Relaxed structures from a DFT study of the aqueous equilibrium [Mo(OH)4(H2O)2] ⇌ [Mo(OH)5(H2O)]⁻ + H⁺

They can include metastable forms and fragments. Learned potentials proposed many of the starting structures.

A dissolved species with 12 outer waters (29 H, 1 Mo and 17 O atoms, charge -1, triplet), relaxed in B3LYP-D4 in a continuum of water:
47
pbc="F F F"
Mo -0.638 0.438 0.678
O -2.158 1.799 0.224
O 0.201 0.832 -1.037
O -0.088 1.532 2.139
O -1.975 -0.916 0.993
O 0.804 -1.031 0.995
H 0.692 1.229 2.686
H -1.988 2.698 0.558
H -0.253 1.525 -1.545
H 1.702 -0.716 0.808
H -2.895 -0.565 1.007
O -2.041 -1.211 -3.154
H -2.305 -0.311 -2.845
H -1.061 -1.208 -3.136
O 0.519 -3.126 -0.704
H 0.637 -2.396 -0.037
H -0.458 -3.199 -0.796
O 2.013 0.706 3.639
H 1.725 -0.23 3.742
H 2.731 0.668 2.962
O -2.817 1.334 -2.325
H -3.77 1.479 -2.417
H -2.604 1.566 -1.376
O 3.938 0.544 1.673
H 3.589 0.748 0.766
H 4.7 1.13 1.79
O 2.972 1.073 -0.808
H 3.268 0.407 -1.471
H 1.991 1.043 -0.866
O 3.524 -0.898 -2.711
H 3.822 -0.556 -3.567
H 2.556 -1.076 -2.826
O -1.112 4.049 1.898
H -0.451 4.601 1.455
H -0.65 3.193 2.074
O 0.939 -1.865 3.503
H 0.871 -1.63 2.529
H 1.553 -2.613 3.544
O -2.271 -2.89 -0.938
H -2.268 -2.33 -1.751
H -2.201 -2.231 -0.21
O 0.8 -1.261 -2.711
H 0.626 -0.476 -2.136
H 0.742 -2.016 -2.072
O -4.382 0.575 0.957
H -3.634 1.174 0.667
H -4.896 0.407 0.154

A dissolved species with 12 outer waters (29 H, 1 Mo and 17 O atoms, charge -1, triplet), relaxed in B3LYP-D4 in a continuum of water:
47
pbc="F F F"
Mo -0.966 1.094 -0.058
O -2.576 2.366 -0.538
O -0.462 0.995 -1.919
O -0.239 2.498 1.03
O -2.18 -0.208 0.685
O 0.577 -0.209 0.408
H 0.649 2.341 1.447
H -2.524 3.222 -0.075
H -1.029 1.528 -2.524
H 1.468 0.176 0.314
H -3.128 0.051 0.624
O -4.697 1.011 0.258
H -5.139 0.642 -0.522
H -3.983 1.616 -0.106
O -2.359 2.687 -3.146
H -2.565 2.637 -2.164
H -3.079 2.209 -3.583
O 4.452 -1.62 0.552
H 3.719 -2.285 0.644
H 5.035 -1.982 -0.132
O 2.168 0.848 -2.567
H 2.308 0.02 -3.052
H 1.196 0.868 -2.365
O 3.327 0.815 -0.061
H 3.742 -0.067 0.096
H 2.979 0.807 -0.985
O 0.682 -1.911 2.472
H 0.665 -1.206 1.766
H -0.21 -2.314 2.376
O 0.692 -2.29 -1.188
H 0.87 -1.992 -2.092
H 0.624 -1.455 -0.623
O -1.236 -4.112 -0.568
H -0.535 -3.474 -0.855
H -0.763 -4.938 -0.388
O -1.916 -2.72 1.767
H -2.036 -1.816 1.387
H -1.716 -3.28 0.983
O 2.355 -3.356 0.797
H 1.795 -2.931 1.494
H 1.873 -3.128 -0.027
O -1.748 4.735 1.111
H -1.117 3.974 1.186
H -2.23 4.742 1.951
O 2.28 2.177 2.063
H 2.701 1.681 1.318
H 2.278 1.556 2.806

A dissolved species with 12 outer waters (29 H, 1 Mo and 17 O atoms, charge -1, triplet), relaxed in B3LYP-D4 in a continuum of water:
47
pbc="F F F"
Mo -1.17 0.889 -0.26
O -2.894 2.078 -0.463
O -0.566 1.413 -2.019
O -0.665 1.957 1.25
O -2.242 -0.698 -0.001
O 0.493 -0.344 -0.098
H 0.182 1.719 1.712
H -2.976 2.74 0.248
H -1.163 2.049 -2.476
H 1.335 0.145 -0.092
H -3.211 -0.532 -0.076
O 2.775 -3.127 1.425
H 2.044 -2.58 1.804
H 2.341 -3.654 0.713
O 1.507 -4.442 -0.667
H 1.206 -3.65 -1.185
H 2.134 -4.9 -1.246
O -2.652 3.12 -2.875
H -2.848 2.829 -1.934
H -2.426 4.06 -2.807
O 3.107 1.096 0.121
H 3.556 0.225 -0.002
H 2.827 1.402 -0.774
O -2.487 3.828 1.937
H -1.757 3.17 1.814
H -3.017 3.477 2.668
O 4.293 -1.389 -0.037
H 3.744 -2.025 0.494
H 4.286 -1.748 -0.937
O 0.781 -1.436 2.28
H 0.647 -1.056 1.358
H -0.12 -1.754 2.51
O -1.947 -2.084 2.365
H -2.064 -1.626 1.496
H -2.126 -3.018 2.18
O 1.679 1.247 2.505
H 1.408 0.314 2.637
H 2.227 1.22 1.686
O 0.623 -2.214 -1.948
H 1.231 -1.893 -2.63
H 0.59 -1.481 -1.258
O 2.09 1.941 -2.312
H 2.413 1.415 -3.059
H 1.123 1.728 -2.247
O -4.862 0.328 -0.268
H -4.214 1.086 -0.384
H -5.238 0.177 -1.148

A dissolved species with 12 outer waters (31 H, 1 Mo and 18 O atoms, charge -1, triplet), relaxed in B3LYP-D4 in a continuum of water:
50
pbc="F F F"
Mo -0.607 1.017 0.832
O -2.405 1.011 1.876
O 1.21 1.02 -0.236
O 0.277 1.671 2.427
O -1.695 0.201 -0.95
O -0.376 -0.945 1.179
O -1.148 2.696 -0.054
H -1.159 -1.355 1.605
H -0.53 3.018 -0.741
H 1.258 1.664 2.373
H -1.68 -0.76 -1.189
H -3.106 1.475 1.392
H 1.981 1.052 0.357
H -1.666 0.71 -1.804
O -1.589 1.511 -3.291
H -2.352 1.28 -3.842
H -0.81 1.084 -3.733
O 1.082 3.111 -1.868
H 1.246 2.331 -1.26
H 1.661 3.813 -1.537
O 2.686 -3.654 1.162
H 3.554 -3.518 0.752
H 2.031 -3.365 0.477
O 0.755 -2.671 -0.527
H 0.354 -2.043 0.139
H 1.222 -2.065 -1.15
O 0.624 0.319 -4.337
H 0.402 -0.435 -4.904
H 1.075 -0.076 -3.546
O 1.834 -1.458 2.69
H 1.023 -1.28 2.146
H 2.236 -2.248 2.265
O -1.724 -2.432 -1.677
H -0.821 -2.681 -1.361
H -1.683 -2.504 -2.643
O -2.866 -1.509 2.464
H -3.506 -1.87 1.833
H -2.816 -0.525 2.252
O -3.809 2.847 -0.436
H -4.025 2.069 -0.97
H -2.819 2.823 -0.354
O 2.985 0.932 2.081
H 2.699 0.024 2.359
H 3.756 1.153 2.625
O 1.815 -0.676 -2.101
H 2.779 -0.661 -2.188
H 1.596 -0.002 -1.369
O 0.176 -0.023 4.63
H 0.761 -0.706 4.256
H 0.114 0.63 3.895

A dissolved species with 12 outer waters (31 H, 1 Mo and 18 O atoms, charge -1, triplet), relaxed in B3LYP-D4 in a continuum of water:
50
pbc="F F F"
Mo 0.223 0.048 0.227
O -1.537 -0.902 -0.383
O 2.04 0.926 0.748
O -0.711 0.686 1.78
O 1.231 -0.817 -1.63
O 0.876 -1.683 1.047
O -0.094 1.533 -1.032
H 0.163 -2.341 1.142
H 0.668 2.133 -1.157
H -0.169 0.972 2.559
H 1.795 -1.606 -1.428
H -1.488 -1.237 -1.293
H 2.692 0.288 1.071
H 0.544 -1.097 -2.295
O 2.055 -1.191 3.434
H 1.614 -1.419 2.571
H 1.85 -1.929 4.027
O -1.889 -2.834 1.384
H -2.335 -3.605 1.005
H -1.826 -2.165 0.639
O -0.844 -1.295 -3.261
H -0.747 -1.656 -4.155
H -1.21 -0.374 -3.365
O 0.81 1.223 4.033
H 1.292 0.371 3.909
H 1.39 1.901 3.615
O 2.217 2.979 2.426
H 2.179 2.229 1.762
H 3.16 3.132 2.582
O -4.139 1.822 -2.004
H -4.15 1.228 -1.211
H -4.93 1.581 -2.51
O 2.624 2.733 -1.176
H 2.759 2.185 -1.978
H 2.546 2.063 -0.448
O -2.97 -0.523 2.763
H -2.796 -1.429 2.439
H -2.177 -0.03 2.44
O 2.654 -2.861 -0.557
H 2.092 -2.507 0.186
H 3.561 -2.592 -0.344
O -1.657 1.269 -3.191
H -2.566 1.428 -2.848
H -1.071 1.426 -2.401
O -3.962 0.031 0.031
H -3.963 0.076 1.005
H -3.04 -0.315 -0.166
O 2.785 0.838 -3.266
H 2.217 1.071 -4.016
H 2.234 0.239 -2.712

A dissolved species with 12 outer waters (31 H, 1 Mo and 18 O atoms, charge -1, triplet), relaxed in B3LYP-D4 in a continuum of water:
50
pbc="F F F"
Mo -0.626 0.517 0.591
O -2.677 0.401 0.791
O 1.452 0.732 0.321
O -0.56 0.624 2.529
O -0.955 0.264 -1.611
O -0.289 -1.446 0.449
O -0.758 2.433 0.09
H -1.049 -2.042 0.256
H 0.095 2.895 0.087
H 0.326 0.565 2.958
H -0.69 -0.594 -2.037
H -3.128 0.505 -0.06
H 1.863 -0.099 0.033
H -0.56 0.963 -2.191
O 2.204 2.516 -1.498
H 3.077 2.253 -1.826
H 1.953 1.821 -0.817
O 1.306 -2.333 2.474
H 2.056 -2.746 2.021
H 0.709 -2.027 1.743
O -0.076 -1.869 -3.031
H 0.722 -2.043 -2.484
H 0.218 -1.274 -3.76
O -1.748 -1.312 4.046
H -1.346 -0.577 3.514
H -2.103 -0.882 4.838
O -3.653 -1.722 2.032
H -3.347 -0.895 1.551
H -3.076 -1.719 2.829
O 0.143 2.185 -3.23
H 0.927 2.376 -2.652
H -0.556 2.828 -2.968
O 3.162 1.713 2.076
H 4.044 1.459 1.767
H 2.527 1.362 1.378
O -2.446 -3.182 0.092
H -2.199 -4.066 0.403
H -2.937 -2.766 0.85
O 1.853 0.031 3.839
H 2.448 0.582 3.28
H 1.775 -0.831 3.368
O -1.931 3.567 -2.044
H -1.572 3.177 -1.199
H -1.902 4.526 -1.914
O 1.84 -2.069 -1.034
H 2.242 -2.898 -0.735
H 1.047 -1.929 -0.445
O 0.469 0.054 -4.956
H 1.368 0.112 -5.311
H 0.36 0.862 -4.402

A dissolved species with 12 outer waters (31 H, 1 Mo and 18 O atoms, charge -1, triplet), relaxed in B3LYP-D4 in a continuum of water:
50
pbc="F F F"
Mo 0.198 -0.066 -0.226
O -1.799 -0.618 0.063
O 2.173 0.554 -0.474
O 0.458 -0.268 1.677
O -0.178 0.085 -2.447
O 0.683 -1.933 -0.757
O -0.423 1.82 -0.354
H -0.004 -2.585 -0.514
H 0.233 2.459 -0.685
H 1.324 0.058 2.003
H 0.256 -0.629 -2.972
H -2.397 -0.163 -0.553
H 2.783 -0.175 -0.682
H 0.067 0.947 -2.882
O -2.943 1.9 -1.394
H -3.507 2.234 -0.681
H -2.026 1.942 -1.024
O -0.268 -2.65 2.78
H 0.022 -1.771 2.423
H 0.551 -3.153 2.9
O -1.405 2.638 2.061
H -1.874 1.819 2.341
H -1.075 2.403 1.16
O 1.099 3.112 3.072
H 1.269 4.032 2.82
H 0.177 2.929 2.756
O 2.132 2.96 -1.476
H 2.306 2.033 -1.124
H 2.983 3.422 -1.486
O 3.385 -2.181 -0.598
H 3.684 -2.542 -1.445
H 2.398 -2.23 -0.638
O 0.508 2.436 -3.562
H 1.187 2.714 -2.894
H 0.995 2.317 -4.391
O -2.65 0.167 2.47
H -2.36 -0.153 1.564
H -3.617 0.205 2.425
O 2.884 1.202 2.078
H 2.711 1.078 1.109
H 2.291 1.935 2.362
O -3.971 -4.681 0.68
H -3.141 -4.143 0.61
H -4.45 -4.295 1.428
O -1.664 -3.237 0.427
H -1.862 -2.275 0.236
H -1.194 -3.188 1.292
O 1.048 -2.177 -3.417
H 1.02 -2.249 -2.428
H 1.983 -2.042 -3.633
